Relaxed structures from a DFT study of atomic H adsorbed on Si-terminated C54-TiSi2(111) precovered with 17.6 Ti per nm²

They can include metastable forms and reference structures, such as a clean host or a free molecule. Learned potentials proposed many of the starting structures, and made any amorphous part.

A slab (HSi48Ti48, net moment 4.7 μB), relaxed in rev-vdW-DF2 with the first 30 atoms held:
97
Lattice="11.8869 0 0 -3.2621 11.4608 0 0 0 22.5" pbc="T T F"
Si 0.07 2.651 6
Si 6.014 2.651 6
Si 2.945 6.471 6
Si 8.889 6.471 6
Si -0.123 10.292 6
Si 5.82 10.292 6
Si 3.042 1.896 6.934
Si 8.986 1.896 6.934
Si -0.026 5.716 6.934
Si 5.917 5.716 6.934
Si 2.849 9.536 6.934
Si 8.792 9.536 6.934
Ti 5.072 0.384 7.256
Ti 11.016 0.384 7.256
Ti 2.004 4.204 7.256
Ti 7.947 4.204 7.256
Ti -1.065 8.024 7.256
Ti 4.879 8.024 7.256
Ti -0.968 3.448 8.19
Ti 4.975 3.448 8.19
Ti 1.907 7.269 8.19
Ti 7.85 7.269 8.19
Ti -1.162 11.089 8.19
Ti 4.782 11.089 8.19
Si 1.062 1.936 8.512
Si 7.005 1.936 8.512
Si 3.937 5.757 8.512
Si 9.88 5.757 8.512
Si 0.868 9.577 8.512
Si 6.812 9.577 8.512
Si 4.023 1.17 9.431
Si 9.968 1.171 9.436
Si 0.954 4.993 9.432
Si 6.897 4.994 9.429
Si -2.115 8.814 9.432
Si 3.83 8.814 9.432
Si 2.955 3.418 9.715
Si 8.899 3.416 9.715
Si -0.115 7.239 9.718
Si 5.83 7.24 9.716
Si 2.761 11.058 9.717
Si 8.704 11.061 9.724
Si -0.078 2.702 10.726
Si 5.863 2.701 10.721
Si 2.8 6.523 10.726
Si 8.742 6.523 10.728
Si -0.274 10.34 10.735
Si 5.679 10.349 10.737
Ti 1.969 1.207 11.006
Ti 7.911 1.21 11.008
Ti -1.1 5.027 11.008
Ti 4.842 5.028 11.005
Ti 1.777 8.848 11.012
Ti 7.72 8.85 11.012
Ti 7.802 4.183 11.846
Ti 4.936 0.362 11.857
Ti 10.887 0.367 11.874
Ti 1.872 4.186 11.853
Ti -1.204 8.002 11.858
Ti 4.743 8.006 11.855
Si 4.005 2.706 12.343
Si 6.875 6.526 12.343
Si 9.947 2.717 12.352
Si 0.942 6.53 12.35
Si -2.141 10.349 12.366
Si 3.814 10.351 12.356
Si 0.681 2.069 13.285
Si 6.599 2.073 13.276
Si 3.536 5.902 13.285
Si 9.476 5.888 13.283
Si 0.474 9.705 13.286
Si 6.419 9.729 13.305
Ti 2.796 0.648 13.604
Ti 8.735 0.675 13.61
Ti -0.276 4.479 13.609
Ti 5.659 4.481 13.611
Ti 2.604 8.304 13.628
Ti 8.535 8.292 13.611
Ti 2.6 3.569 14.33
Ti 8.492 3.585 14.316
Ti -0.482 7.377 14.328
Ti 5.458 7.392 14.322
Ti 2.393 11.214 14.333
Ti 8.331 11.185 14.408
Ti 4.651 2.204 14.949
Ti 10.618 2.206 14.933
Ti 1.572 6.012 14.957
Ti 7.509 6.017 14.95
Ti -1.486 9.814 14.957
Ti 4.451 9.844 14.963
Ti 1.516 1.371 15.706
Ti 7.415 1.41 15.693
Ti 4.332 5.222 15.697
Ti 10.267 5.189 15.692
Ti 1.264 9.03 15.7
Ti 7.208 8.97 15.712
H 11.555 0.853 15.992

A slab (HSi48Ti48, net moment 4.8 μB), relaxed in rev-vdW-DF2 with the first 30 atoms held:
97
Lattice="11.8869 0 0 -3.2621 11.4608 0 0 0 22.5" pbc="T T F"
Si 0.07 2.651 6
Si 6.014 2.651 6
Si 2.945 6.471 6
Si 8.889 6.471 6
Si -0.123 10.292 6
Si 5.82 10.292 6
Si 3.042 1.896 6.934
Si 8.986 1.896 6.934
Si -0.026 5.716 6.934
Si 5.917 5.716 6.934
Si 2.849 9.536 6.934
Si 8.792 9.536 6.934
Ti 5.072 0.384 7.256
Ti 11.016 0.384 7.256
Ti 2.004 4.204 7.256
Ti 7.947 4.204 7.256
Ti -1.065 8.024 7.256
Ti 4.879 8.024 7.256
Ti -0.968 3.448 8.19
Ti 4.975 3.448 8.19
Ti 1.907 7.269 8.19
Ti 7.85 7.269 8.19
Ti -1.162 11.089 8.19
Ti 4.782 11.089 8.19
Si 1.062 1.936 8.512
Si 7.005 1.936 8.512
Si 3.937 5.757 8.512
Si 9.88 5.757 8.512
Si 0.868 9.577 8.512
Si 6.812 9.577 8.512
Si 4.024 1.174 9.431
Si 9.966 1.171 9.431
Si 0.957 4.995 9.432
Si 6.895 4.994 9.431
Si -2.114 8.81 9.434
Si 3.827 8.809 9.434
Si 2.956 3.42 9.718
Si 8.894 3.415 9.712
Si -0.112 7.24 9.723
Si 5.831 7.24 9.721
Si 2.761 11.055 9.715
Si 8.706 11.056 9.716
Si -0.072 2.702 10.727
Si 5.868 2.707 10.724
Si 2.791 6.521 10.739
Si 8.741 6.525 10.728
Si -0.265 10.341 10.727
Si 5.67 10.34 10.73
Ti 1.973 1.208 11.008
Ti 7.909 1.207 11.006
Ti -1.106 5.024 10.996
Ti 4.846 5.032 11.016
Ti 1.778 8.848 11.024
Ti 7.719 8.851 11.011
Ti 4.939 0.372 11.849
Ti 10.877 0.358 11.852
Ti 1.865 4.196 11.855
Ti 7.816 4.191 11.851
Ti -1.205 8.007 11.86
Ti 4.741 7.999 11.862
Si 9.94 2.698 12.331
Si -2.122 10.36 12.345
Si 4.018 2.723 12.353
Si 6.892 6.534 12.363
Si 0.926 6.554 12.387
Si 3.806 10.34 12.351
Si 0.671 2.069 13.275
Si 6.61 2.098 13.284
Si 3.543 5.895 13.295
Si 9.514 5.93 13.309
Si 0.485 9.716 13.291
Si 6.414 9.722 13.289
Ti 2.809 0.671 13.616
Ti 8.727 0.664 13.612
Ti -0.283 4.466 13.567
Ti 5.683 4.499 13.642
Ti 8.553 8.321 13.62
Ti 2.62 8.295 13.667
Ti 2.584 3.571 14.32
Ti 8.544 3.589 14.31
Ti 5.474 7.403 14.338
Ti 2.405 11.235 14.316
Ti 8.339 11.219 14.319
Ti -0.474 7.431 14.416
Ti 10.588 2.196 14.939
Ti 4.645 2.211 14.962
Ti 1.544 5.997 14.974
Ti 7.541 6.031 14.977
Ti -1.486 9.874 14.959
Ti 4.457 9.854 14.965
Ti 1.457 1.408 15.697
Ti 7.415 1.43 15.694
Ti 4.305 5.243 15.697
Ti 10.35 5.159 15.699
Ti 1.308 9.129 15.724
Ti 7.227 9.055 15.703
H -0.072 6.511 16.075

A slab (HSi48Ti48, net moment 4.2 μB), relaxed in rev-vdW-DF2 with the first 30 atoms held:
97
Lattice="11.8869 0 0 -3.2621 11.4608 0 0 0 22.5" pbc="T T F"
Si 0.07 2.651 6
Si 6.014 2.651 6
Si 2.945 6.471 6
Si 8.889 6.471 6
Si -0.123 10.292 6
Si 5.82 10.292 6
Si 3.042 1.896 6.934
Si 8.986 1.896 6.934
Si -0.026 5.716 6.934
Si 5.917 5.716 6.934
Si 2.849 9.536 6.934
Si 8.792 9.536 6.934
Ti 5.072 0.384 7.256
Ti 11.016 0.384 7.256
Ti 2.004 4.204 7.256
Ti 7.947 4.204 7.256
Ti -1.065 8.024 7.256
Ti 4.879 8.024 7.256
Ti -0.968 3.448 8.19
Ti 4.975 3.448 8.19
Ti 1.907 7.269 8.19
Ti 7.85 7.269 8.19
Ti -1.162 11.089 8.19
Ti 4.782 11.089 8.19
Si 1.062 1.936 8.512
Si 7.005 1.936 8.512
Si 3.937 5.757 8.512
Si 9.88 5.757 8.512
Si 0.868 9.577 8.512
Si 6.812 9.577 8.512
Si 4.023 1.173 9.433
Si 9.967 1.172 9.432
Si 0.956 4.995 9.432
Si 6.896 4.995 9.43
Si -2.115 8.812 9.431
Si 3.829 8.815 9.434
Si 2.954 3.417 9.716
Si 8.899 3.418 9.714
Si -0.111 7.24 9.717
Si 5.828 7.241 9.721
Si 2.762 11.058 9.721
Si 8.705 11.057 9.716
Si -0.072 2.706 10.723
Si 5.866 2.699 10.725
Si 2.803 6.526 10.725
Si 8.74 6.521 10.726
Si -0.268 10.341 10.727
Si 5.67 10.348 10.737
Ti 1.968 1.206 11.007
Ti 7.913 1.213 11.01
Ti -1.097 5.032 11.009
Ti 4.845 5.025 11.008
Ti 7.718 8.849 11.01
Ti 1.781 8.853 11.019
Ti 7.807 4.18 11.849
Ti 4.928 0.365 11.857
Ti 10.887 0.369 11.853
Ti 1.869 4.187 11.855
Ti -1.202 8.002 11.853
Ti 4.739 8.015 11.864
Si 4.005 2.708 12.344
Si 9.96 2.72 12.343
Si 6.88 6.528 12.349
Si -2.129 10.345 12.349
Si 0.952 6.54 12.353
Si 3.807 10.378 12.383
Si 6.601 2.047 13.29
Si 0.666 2.086 13.29
Si 3.544 5.9 13.287
Si 9.477 5.89 13.282
Si 0.478 9.709 13.298
Si 6.424 9.722 13.286
Ti 2.788 0.66 13.612
Ti 8.76 0.675 13.614
Ti -0.271 4.487 13.619
Ti 5.67 4.476 13.615
Ti 2.622 8.3 13.65
Ti 8.547 8.3 13.618
Ti 2.595 3.575 14.32
Ti 8.516 3.567 14.304
Ti -0.49 7.381 14.322
Ti 5.469 7.39 14.33
Ti 8.346 11.218 14.325
Ti 2.353 11.196 14.396
Ti 4.644 2.201 14.952
Ti 10.581 2.204 14.957
Ti 1.572 6.012 14.956
Ti 7.516 6.011 14.954
Ti -1.492 9.829 14.96
Ti 4.474 9.878 14.966
Ti 1.471 1.404 15.697
Ti 7.403 1.376 15.713
Ti 4.332 5.225 15.698
Ti 10.266 5.201 15.696
Ti 1.24 8.967 15.721
Ti 7.219 9.049 15.69
H 3.316 11.067 16.09

A slab (HSi48Ti48, net moment 3.9 μB), relaxed in rev-vdW-DF2 with the first 30 atoms held:
97
Lattice="11.8869 0 0 -3.2621 11.4608 0 0 0 22.5" pbc="T T F"
Si 0.07 2.651 6
Si 6.014 2.651 6
Si 2.945 6.471 6
Si 8.889 6.471 6
Si -0.123 10.292 6
Si 5.82 10.292 6
Si 3.042 1.896 6.934
Si 8.986 1.896 6.934
Si -0.026 5.716 6.934
Si 5.917 5.716 6.934
Si 2.849 9.536 6.934
Si 8.792 9.536 6.934
Ti 5.072 0.384 7.256
Ti 11.016 0.384 7.256
Ti 2.004 4.204 7.256
Ti 7.947 4.204 7.256
Ti -1.065 8.024 7.256
Ti 4.879 8.024 7.256
Ti -0.968 3.448 8.19
Ti 4.975 3.448 8.19
Ti 1.907 7.269 8.19
Ti 7.85 7.269 8.19
Ti -1.162 11.089 8.19
Ti 4.782 11.089 8.19
Si 1.062 1.936 8.512
Si 7.005 1.936 8.512
Si 3.937 5.757 8.512
Si 9.88 5.757 8.512
Si 0.868 9.577 8.512
Si 6.812 9.577 8.512
Si 4.022 1.174 9.431
Si 9.965 1.172 9.433
Si 0.953 4.994 9.431
Si 6.897 4.993 9.431
Si -2.114 8.815 9.433
Si 3.828 8.814 9.432
Si 2.954 3.42 9.717
Si 8.899 3.419 9.717
Si -0.114 7.24 9.718
Si 5.829 7.24 9.717
Si 2.762 11.06 9.721
Si 8.705 11.06 9.719
Si -0.077 2.702 10.725
Si 5.865 2.705 10.727
Si 2.797 6.525 10.729
Si 8.745 6.524 10.725
Si -0.27 10.345 10.728
Si 5.668 10.345 10.736
Ti 1.969 1.211 11.01
Ti 7.91 1.21 11.009
Ti -1.1 5.029 11.012
Ti 4.843 5.031 11.008
Ti 1.775 8.852 11.012
Ti 7.719 8.851 11.015
Ti 4.932 0.369 11.857
Ti 10.88 0.365 11.858
Ti 1.863 4.186 11.855
Ti 7.811 4.185 11.855
Ti -1.201 8.012 11.858
Ti 4.74 8.006 11.855
Si 4.004 2.715 12.349
Si 6.885 6.532 12.342
Si 9.953 2.713 12.351
Si 0.937 6.533 12.353
Si -2.128 10.357 12.354
Si 3.81 10.353 12.369
Si 0.66 2.093 13.289
Si 6.603 2.087 13.29
Si 3.534 5.91 13.283
Si 9.48 5.912 13.287
Si 0.471 9.734 13.293
Si 6.415 9.732 13.297
Ti 2.785 0.675 13.62
Ti 8.732 0.675 13.613
Ti -0.281 4.495 13.628
Ti 5.662 4.491 13.613
Ti 2.592 8.309 13.627
Ti 8.535 8.316 13.607
Ti 2.591 3.588 14.324
Ti 8.533 3.584 14.328
Ti -0.479 7.408 14.328
Ti 5.467 7.397 14.311
Ti 2.384 11.236 14.336
Ti 8.347 11.218 14.338
Ti 4.638 2.217 14.959
Ti 10.581 2.209 14.955
Ti 1.57 6.032 14.96
Ti 7.508 6.03 14.952
Ti -1.494 9.85 14.964
Ti 4.497 9.848 14.993
Ti 1.462 1.421 15.701
Ti 7.404 1.409 15.697
Ti 4.336 5.239 15.695
Ti 10.267 5.238 15.703
Ti 1.276 9.054 15.706
Ti 7.116 9.061 15.749
H 5.562 9.71 16.582

A slab (HSi48Ti48, net moment 4.7 μB), relaxed in rev-vdW-DF2 with the first 30 atoms held:
97
Lattice="11.8869 0 0 -3.2621 11.4608 0 0 0 22.5" pbc="T T F"
Si 0.07 2.651 6
Si 6.014 2.651 6
Si 2.945 6.471 6
Si 8.889 6.471 6
Si -0.123 10.292 6
Si 5.82 10.292 6
Si 3.042 1.896 6.934
Si 8.986 1.896 6.934
Si -0.026 5.716 6.934
Si 5.917 5.716 6.934
Si 2.849 9.536 6.934
Si 8.792 9.536 6.934
Ti 5.072 0.384 7.256
Ti 11.016 0.384 7.256
Ti 2.004 4.204 7.256
Ti 7.947 4.204 7.256
Ti -1.065 8.024 7.256
Ti 4.879 8.024 7.256
Ti -0.968 3.448 8.19
Ti 4.975 3.448 8.19
Ti 1.907 7.269 8.19
Ti 7.85 7.269 8.19
Ti -1.162 11.089 8.19
Ti 4.782 11.089 8.19
Si 1.062 1.936 8.512
Si 7.005 1.936 8.512
Si 3.937 5.757 8.512
Si 9.88 5.757 8.512
Si 0.868 9.577 8.512
Si 6.812 9.577 8.512
Si 4.017 1.173 9.436
Si 9.969 1.172 9.428
Si 0.954 4.989 9.434
Si 6.899 4.994 9.43
Si -2.11 8.814 9.432
Si 3.823 8.812 9.43
Si 2.954 3.419 9.729
Si 8.9 3.417 9.711
Si -0.115 7.236 9.717
Si 5.832 7.24 9.716
Si 2.754 11.06 9.72
Si 8.713 11.061 9.716
Si -0.067 2.695 10.726
Si 5.862 2.709 10.732
Si 2.789 6.515 10.727
Si 8.753 6.53 10.726
Si -0.271 10.344 10.717
Si 5.669 10.337 10.722
Ti 1.983 1.21 11.044
Ti 7.907 1.204 10.991
Ti -1.096 5.024 11.013
Ti 4.845 5.035 11.007
Ti 1.77 8.845 11.009
Ti 7.723 8.854 11.006
Ti 10.875 0.358 11.841
Ti 7.821 4.197 11.844
Ti 4.728 7.992 11.85
Ti 4.927 0.368 11.867
Ti 1.865 4.173 11.879
Ti -1.192 8.017 11.857
Si 9.95 2.71 12.33
Si 6.89 6.545 12.34
Si 3.796 10.333 12.333
Si 4.006 2.715 12.392
Si 0.932 6.522 12.353
Si -2.089 10.387 12.374
Si 0.663 2.048 13.31
Si 6.634 2.098 13.252
Si 3.517 5.892 13.291
Si 9.499 5.906 13.289
Si 6.396 9.687 13.262
Si 0.462 9.761 13.302
Ti 8.723 0.646 13.559
Ti -0.268 4.469 13.639
Ti 5.672 4.507 13.591
Ti 2.576 8.31 13.621
Ti 8.553 8.312 13.604
Ti 2.832 0.686 13.772
Ti 8.525 3.586 14.304
Ti -0.472 7.406 14.329
Ti 5.45 7.389 14.314
Ti 2.427 11.233 14.325
Ti 8.278 11.183 14.303
Ti 2.595 3.574 14.4
Ti 10.526 2.174 14.932
Ti 7.518 6.032 14.948
Ti 4.451 9.833 14.943
Ti 4.793 2.27 14.978
Ti 1.572 6.035 14.969
Ti -1.526 9.838 14.974
H 2.949 1.874 15.325
Ti 7.491 1.388 15.677
Ti 10.279 5.203 15.701
Ti 4.349 5.259 15.701
Ti 7.2 9.032 15.693
Ti 1.249 9.087 15.7
Ti 1.187 1.323 15.782
